Relaxed structures from a DFT study of SiH3Cl adsorbed on bare Co(0001)

They can include metastable forms and reference structures, such as a clean host or a free molecule. Learned potentials proposed many of the starting structures, and made any amorphous part.

A slab (1 Cl, 64 Co, 3 H and 1 Si atoms, net moment 115.2 μB), relaxed in r2SCAN+rVV10 with the first 32 atoms held:
69
Lattice="9.8533 0 0 -4.9267 8.5332 0 0 0 23" pbc="T T F"
Co 0 1.422 5
Co 2.463 1.422 5
Co 4.927 1.422 5
Co 7.39 1.422 5
Co -1.232 3.555 5
Co 1.232 3.555 5
Co 3.695 3.555 5
Co 6.158 3.555 5
Co -2.463 5.689 5
Co 0 5.689 5
Co 2.463 5.689 5
Co 4.927 5.689 5
Co -3.695 7.822 5
Co -1.232 7.822 5
Co 1.232 7.822 5
Co 3.695 7.822 5
Co 1.232 0.711 7.001
Co 3.695 0.711 7.001
Co 6.158 0.711 7.001
Co 8.622 0.711 7.001
Co 0 2.844 7.001
Co 2.463 2.844 7.001
Co 4.927 2.844 7.001
Co 7.39 2.844 7.001
Co -1.232 4.978 7.001
Co 1.232 4.978 7.001
Co 3.695 4.978 7.001
Co 6.158 4.978 7.001
Co -2.463 7.111 7.001
Co 0 7.111 7.001
Co 2.463 7.111 7.001
Co 4.927 7.111 7.001
Co 7.353 1.445 9.05
Co 3.655 7.844 9.05
Co -0.018 1.444 9.083
Co 2.434 1.44 9.123
Co 4.887 1.443 9.063
Co -1.266 3.572 9.062
Co 1.197 3.575 9.052
Co 3.657 3.568 9.064
Co 6.117 3.574 9.064
Co -2.504 5.706 9.052
Co -0.04 5.709 9.061
Co 2.424 5.705 9.062
Co 4.884 5.709 9.053
Co -1.268 7.845 9.062
Co 1.191 7.843 9.058
Co -3.732 7.858 9.074
Co 6.153 0.727 10.975
Co 8.585 0.732 10.965
Co -0.047 2.881 11.001
Co 4.877 2.868 10.989
Co 7.352 2.862 10.978
Co -1.278 5 10.979
Co 1.197 5.011 11.005
Co 3.665 4.997 10.988
Co 6.116 4.987 10.981
Co -2.5 7.11 10.963
Co -0.013 7.114 10.986
Co 2.432 7.12 10.97
Co 4.882 7.117 10.97
Co 1.177 0.705 11.089
Co 3.729 0.676 11.064
Co 2.422 2.898 11.079
H 1.259 3.596 12.048
H 3.92 0.29 12.61
Si 2.97 1.688 12.883
Cl 1.209 0.689 13.651
H 3.577 2.177 14.144

A slab (1 Cl, 64 Co, 3 H and 1 Si atoms, net moment 115.3 μB), relaxed in r2SCAN+rVV10 with the first 32 atoms held:
69
Lattice="9.8533 0 0 -4.9267 8.5332 0 0 0 23" pbc="T T F"
Co 0 1.422 5
Co 2.463 1.422 5
Co 4.927 1.422 5
Co 7.39 1.422 5
Co -1.232 3.555 5
Co 1.232 3.555 5
Co 3.695 3.555 5
Co 6.158 3.555 5
Co -2.463 5.689 5
Co 0 5.689 5
Co 2.463 5.689 5
Co 4.927 5.689 5
Co -3.695 7.822 5
Co -1.232 7.822 5
Co 1.232 7.822 5
Co 3.695 7.822 5
Co 1.232 0.711 7.001
Co 3.695 0.711 7.001
Co 6.158 0.711 7.001
Co 8.622 0.711 7.001
Co 0 2.844 7.001
Co 2.463 2.844 7.001
Co 4.927 2.844 7.001
Co 7.39 2.844 7.001
Co -1.232 4.978 7.001
Co 1.232 4.978 7.001
Co 3.695 4.978 7.001
Co 6.158 4.978 7.001
Co -2.463 7.111 7.001
Co 0 7.111 7.001
Co 2.463 7.111 7.001
Co 4.927 7.111 7.001
Co 6.12 3.587 9.049
Co 1.193 7.848 9.05
Co 4.884 1.447 9.057
Co 7.352 1.443 9.054
Co -0.031 1.452 9.079
Co 2.415 1.457 9.097
Co -1.26 3.571 9.076
Co 1.192 3.564 9.103
Co 3.65 3.577 9.063
Co -2.496 5.716 9.06
Co -0.036 5.715 9.051
Co 2.425 5.713 9.051
Co 4.889 5.717 9.06
Co -3.731 7.848 9.059
Co 3.662 7.848 9.059
Co -1.277 7.851 9.063
Co 3.682 0.722 10.996
Co 6.124 0.725 10.976
Co 8.575 0.728 10.984
Co 4.911 2.86 10.974
Co 7.337 2.857 10.968
Co -1.268 5.011 10.967
Co 1.2 5.032 10.972
Co 3.671 5.016 10.975
Co 6.127 4.993 10.977
Co -2.495 7.131 11.012
Co -0.038 7.142 10.967
Co 2.437 7.139 10.969
Co 4.889 7.131 11.011
Co 1.19 0.714 11.08
Co -0.064 2.873 11.079
Co 2.494 2.898 11.083
H -3.729 7.847 12.045
H 2.681 3.193 12.672
Si 1.442 2.073 12.872
Cl -0.138 3.398 13.584
H 1.835 1.46 14.162

A slab (1 Cl, 64 Co, 3 H and 1 Si atoms, net moment 115.2 μB), relaxed in r2SCAN+rVV10 with the first 32 atoms held:
69
Lattice="9.8533 0 0 -4.9267 8.5332 0 0 0 23" pbc="T T F"
Co 0 1.422 5
Co 2.463 1.422 5
Co 4.927 1.422 5
Co 7.39 1.422 5
Co -1.232 3.555 5
Co 1.232 3.555 5
Co 3.695 3.555 5
Co 6.158 3.555 5
Co -2.463 5.689 5
Co 0 5.689 5
Co 2.463 5.689 5
Co 4.927 5.689 5
Co -3.695 7.822 5
Co -1.232 7.822 5
Co 1.232 7.822 5
Co 3.695 7.822 5
Co 1.232 0.711 7.001
Co 3.695 0.711 7.001
Co 6.158 0.711 7.001
Co 8.622 0.711 7.001
Co 0 2.844 7.001
Co 2.463 2.844 7.001
Co 4.927 2.844 7.001
Co 7.39 2.844 7.001
Co -1.232 4.978 7.001
Co 1.232 4.978 7.001
Co 3.695 4.978 7.001
Co 6.158 4.978 7.001
Co -2.463 7.111 7.001
Co 0 7.111 7.001
Co 2.463 7.111 7.001
Co 4.927 7.111 7.001
Co -1.27 3.575 9.05
Co 1.192 3.578 9.05
Co -0.028 1.426 9.084
Co 2.413 1.435 9.075
Co 4.891 1.447 9.052
Co 7.358 1.443 9.062
Co 3.656 3.581 9.053
Co 6.122 3.581 9.064
Co -2.502 5.712 9.063
Co -0.039 5.713 9.058
Co 2.429 5.714 9.062
Co 4.896 5.714 9.064
Co -3.725 7.838 9.123
Co -1.27 7.841 9.062
Co 1.194 7.846 9.061
Co 3.66 7.842 9.053
Co 3.677 0.743 10.963
Co 6.115 0.739 10.979
Co 8.566 0.733 11.001
Co -0.037 2.865 10.965
Co 2.435 2.878 10.969
Co 4.897 2.875 10.981
Co 7.355 2.867 10.978
Co -1.249 4.973 10.976
Co 1.208 4.999 10.97
Co 3.663 4.992 10.988
Co 6.112 5.008 10.989
Co -0.009 7.12 10.986
Co 2.416 7.124 11.004
Co 1.209 0.759 11.09
Co -2.417 7.097 11.064
Co 4.858 7.117 11.079
H 3.673 7.777 12.047
H -1.987 7.124 12.61
Si -3.674 7.241 12.884
Cl 1.231 0.729 13.656
H 6.066 6.468 14.144

A slab (1 Cl, 64 Co, 3 H and 1 Si atoms, net moment 115.1 μB), relaxed in r2SCAN+rVV10 with the first 32 atoms held:
69
Lattice="9.8533 0 0 -4.9267 8.5332 0 0 0 23" pbc="T T F"
Co 0 1.422 5
Co 2.463 1.422 5
Co 4.927 1.422 5
Co 7.39 1.422 5
Co -1.232 3.555 5
Co 1.232 3.555 5
Co 3.695 3.555 5
Co 6.158 3.555 5
Co -2.463 5.689 5
Co 0 5.689 5
Co 2.463 5.689 5
Co 4.927 5.689 5
Co -3.695 7.822 5
Co -1.232 7.822 5
Co 1.232 7.822 5
Co 3.695 7.822 5
Co 1.232 0.711 7.001
Co 3.695 0.711 7.001
Co 6.158 0.711 7.001
Co 8.622 0.711 7.001
Co 0 2.844 7.001
Co 2.463 2.844 7.001
Co 4.927 2.844 7.001
Co 7.39 2.844 7.001
Co -1.232 4.978 7.001
Co 1.232 4.978 7.001
Co 3.695 4.978 7.001
Co 6.158 4.978 7.001
Co -2.463 7.111 7.001
Co 0 7.111 7.001
Co 2.463 7.111 7.001
Co 4.927 7.111 7.001
Co -0.041 1.446 9.056
Co 2.424 1.444 9.06
Co 4.89 1.448 9.061
Co 7.348 1.446 9.05
Co -1.274 3.579 9.051
Co 1.194 3.579 9.06
Co 3.656 3.579 9.053
Co 6.107 3.595 9.086
Co -2.52 5.707 9.076
Co -0.04 5.711 9.053
Co 2.428 5.713 9.061
Co 4.885 5.718 9.123
Co -3.736 7.845 9.06
Co -1.268 7.846 9.053
Co 1.195 7.843 9.064
Co 3.656 7.841 9.06
Co 3.665 0.717 10.979
Co 6.127 0.724 10.977
Co 8.576 0.75 10.973
Co 1.201 0.754 10.984
Co 4.883 2.839 11.004
Co -0.03 2.867 10.969
Co 2.415 2.855 11.006
Co 7.356 2.856 10.966
Co -1.252 4.993 10.971
Co 1.19 4.998 10.983
Co -2.48 7.136 10.964
Co -0.023 7.127 10.98
Co 2.434 7.109 10.986
Co 3.631 4.972 11.076
Co 6.154 4.986 11.093
Co 4.907 7.21 11.061
H 3.621 3.6 12.043
H 5.161 7.563 12.608
Si 4.382 6.066 12.882
Cl 6.101 5.01 13.66
H 3.656 6.37 14.138

A slab (1 Cl, 64 Co, 3 H and 1 Si atoms, net moment 102.2 μB), relaxed in rev-vdW-DF2 with the first 32 atoms held:
69
Lattice="9.8918 0 0 -4.9459 8.5665 0 0 0 23.0897" pbc="T T F"
Co 0 1.428 5.019
Co 2.473 1.428 5.019
Co 4.946 1.428 5.019
Co 7.419 1.428 5.019
Co -1.237 3.569 5.019
Co 1.237 3.569 5.019
Co 3.709 3.569 5.019
Co 6.182 3.569 5.019
Co -2.473 5.711 5.019
Co 0 5.711 5.019
Co 2.473 5.711 5.019
Co 4.946 5.711 5.019
Co -3.709 7.853 5.019
Co -1.237 7.853 5.019
Co 1.237 7.853 5.019
Co 3.709 7.853 5.019
Co 1.237 0.714 7.028
Co 3.709 0.714 7.028
Co 6.182 0.714 7.028
Co 8.656 0.714 7.028
Co 0 2.855 7.028
Co 2.473 2.855 7.028
Co 4.946 2.855 7.028
Co 7.419 2.855 7.028
Co -1.237 4.997 7.028
Co 1.237 4.997 7.028
Co 3.709 4.997 7.028
Co 6.182 4.997 7.028
Co -2.473 7.139 7.028
Co 0 7.139 7.028
Co 2.473 7.139 7.028
Co 4.946 7.139 7.028
Co 6.187 3.563 9.048
Co 0.004 1.424 9.065
Co 2.476 1.424 9.064
Co 4.946 1.426 9.069
Co 7.425 1.425 9.071
Co -1.234 3.567 9.065
Co 1.241 3.567 9.061
Co 3.716 3.569 9.065
Co -2.476 5.715 9.075
Co 0.004 5.707 9.064
Co 2.478 5.708 9.066
Co 4.957 5.715 9.076
Co -3.705 7.841 9.075
Co -1.233 7.849 9.054
Co 1.24 7.852 9.065
Co 3.716 7.85 9.055
Co 1.238 0.744 10.998
Co 3.72 0.727 11.003
Co 6.184 0.707 11.006
Co 8.649 0.728 11.006
Co 4.94 2.847 11.026
Co 7.429 2.847 11.026
Co 0 2.861 10.999
Co 2.48 2.861 10.997
Co -1.221 4.992 11.01
Co 1.24 4.992 11.004
Co 3.699 4.992 11.013
Co 0.02 7.134 11.005
Co 2.459 7.136 11.004
Co 6.186 4.949 11.073
Co -2.408 7.174 11.067
Co 4.886 7.173 11.065
H 6.183 3.599 12.047
H -2.299 7.536 12.597
H 4.786 7.545 12.595
Si -3.707 6.435 12.707
Cl 6.182 6.243 14.752

A slab (1 Cl, 64 Co, 3 H and 1 Si atoms, net moment 104.9 μB), relaxed in vdW-DF2 with the first 32 atoms held:
69
Lattice="10.2031 0 0 -5.1016 8.8362 0 0 0 23.8165" pbc="T T F"
Co 0 1.472 5.178
Co 2.55 1.472 5.178
Co 5.102 1.472 5.178
Co 7.652 1.472 5.178
Co -1.276 3.681 5.178
Co 1.276 3.681 5.178
Co 3.826 3.681 5.178
Co 6.377 3.681 5.178
Co -2.55 5.891 5.178
Co 0 5.891 5.178
Co 2.55 5.891 5.178
Co 5.102 5.891 5.178
Co -3.826 8.1 5.178
Co -1.276 8.1 5.178
Co 1.276 8.1 5.178
Co 3.826 8.1 5.178
Co 1.276 0.736 7.25
Co 3.826 0.736 7.25
Co 6.377 0.736 7.25
Co 8.928 0.736 7.25
Co 0 2.945 7.25
Co 2.55 2.945 7.25
Co 5.102 2.945 7.25
Co 7.652 2.945 7.25
Co -1.276 5.155 7.25
Co 1.276 5.155 7.25
Co 3.826 5.155 7.25
Co 6.377 5.155 7.25
Co -2.55 7.363 7.25
Co 0 7.363 7.25
Co 2.55 7.363 7.25
Co 5.102 7.363 7.25
Co 0.007 1.467 9.345
Co 2.561 1.467 9.344
Co -1.271 3.674 9.349
Co 1.284 3.678 9.348
Co 3.84 3.678 9.349
Co 6.387 3.678 9.332
Co 0.009 5.886 9.348
Co 2.56 5.886 9.35
Co 1.284 8.101 9.343
Co 5.109 1.471 9.354
Co 7.663 1.468 9.357
Co -2.554 5.898 9.386
Co 5.122 5.898 9.385
Co -3.817 8.08 9.396
Co -1.279 8.088 9.356
Co 3.845 8.09 9.357
Co 6.384 0.721 11.345
Co 1.282 0.782 11.327
Co 3.843 0.755 11.335
Co 8.924 0.756 11.339
Co 0.003 2.949 11.341
Co 2.565 2.949 11.339
Co -1.241 5.141 11.344
Co 1.282 5.146 11.349
Co 3.806 5.142 11.345
Co 0.03 7.357 11.342
Co 2.534 7.358 11.342
Co 5.098 2.936 11.373
Co 7.671 2.935 11.373
Co 6.383 5.107 11.45
Co -2.472 7.393 11.459
Co 5.033 7.392 11.455
H 6.387 3.674 12.379
H -2.561 7.586 13.147
H 5.117 7.606 13.131
Si 6.376 6.565 13.177
Cl 6.354 6.047 15.204

A slab (1 Cl, 64 Co, 3 H and 1 Si atoms, net moment 107.6 μB), relaxed in RPBE with the first 32 atoms held:
69
Lattice="10.0524 0 0 -5.0262 8.7056 0 0 0 23.4646" pbc="T T F"
Co 0 1.451 5.101
Co 2.513 1.451 5.101
Co 5.027 1.451 5.101
Co 7.539 1.451 5.101
Co -1.257 3.627 5.101
Co 1.257 3.627 5.101
Co 3.77 3.627 5.101
Co 6.282 3.627 5.101
Co -2.513 5.804 5.101
Co 0 5.804 5.101
Co 2.513 5.804 5.101
Co 5.026 5.804 5.101
Co -3.77 7.98 5.101
Co -1.257 7.98 5.101
Co 1.257 7.98 5.101
Co 3.77 7.98 5.101
Co 1.257 0.725 7.142
Co 3.77 0.725 7.142
Co 6.282 0.725 7.142
Co 8.796 0.725 7.142
Co 0 2.901 7.142
Co 2.513 2.901 7.142
Co 5.027 2.901 7.142
Co 7.539 2.901 7.142
Co -1.257 5.079 7.142
Co 1.257 5.079 7.142
Co 3.77 5.079 7.142
Co 6.282 5.079 7.142
Co -2.513 7.255 7.142
Co 0 7.255 7.142
Co 2.513 7.255 7.142
Co 5.027 7.255 7.142
Co -0.002 1.452 9.218
Co 2.51 1.452 9.216
Co 5.021 1.457 9.221
Co 7.541 1.453 9.224
Co -1.261 3.629 9.22
Co 1.255 3.63 9.215
Co 3.771 3.634 9.219
Co 6.283 3.629 9.206
Co -2.524 5.815 9.243
Co -0.003 5.806 9.218
Co 2.513 5.806 9.219
Co 5.034 5.814 9.242
Co -3.77 7.971 9.247
Co -1.264 7.979 9.217
Co 1.255 7.987 9.214
Co 3.773 7.98 9.216
Co 3.778 0.743 11.177
Co 6.282 0.721 11.179
Co 8.787 0.742 11.182
Co 1.256 0.761 11.178
Co -0.002 2.91 11.174
Co 2.52 2.91 11.172
Co 5.022 2.901 11.206
Co 7.547 2.897 11.206
Co -1.24 5.072 11.192
Co 1.257 5.075 11.18
Co 3.755 5.077 11.193
Co 0.018 7.252 11.179
Co 2.493 7.254 11.179
Co 6.283 5.037 11.271
Co -2.449 7.288 11.269
Co 4.962 7.291 11.261
H 6.295 3.649 12.227
H 4.931 7.657 12.828
Si 6.267 6.539 12.939
H -2.421 7.592 12.861
Cl 6.238 6.276 14.996

The free adsorbate (1 Cl, 3 H and 1 Si atoms), relaxed in rev-vdW-DF2:
5
pbc="F F F"
Si 0.039 0.11 0.06
H 0.014 1.222 -0.925
H -0.897 0.387 1.18
H 1.416 -0.098 0.575
Cl -0.573 -1.621 -0.89

The free adsorbate (1 Cl, 3 H and 1 Si atoms), relaxed in vdW-DF2:
5
pbc="F F F"
Si 0.041 0.116 0.063
H 0.016 1.219 -0.915
H -0.888 0.39 1.174
H 1.408 -0.091 0.574
Cl -0.577 -1.633 -0.896

The free adsorbate (1 Cl, 3 H and 1 Si atoms), relaxed in RPBE:
5
pbc="F F F"
Si 0.039 0.11 0.06
H 0.015 1.227 -0.926
H -0.899 0.39 1.184
H 1.421 -0.097 0.577
Cl -0.576 -1.631 -0.894
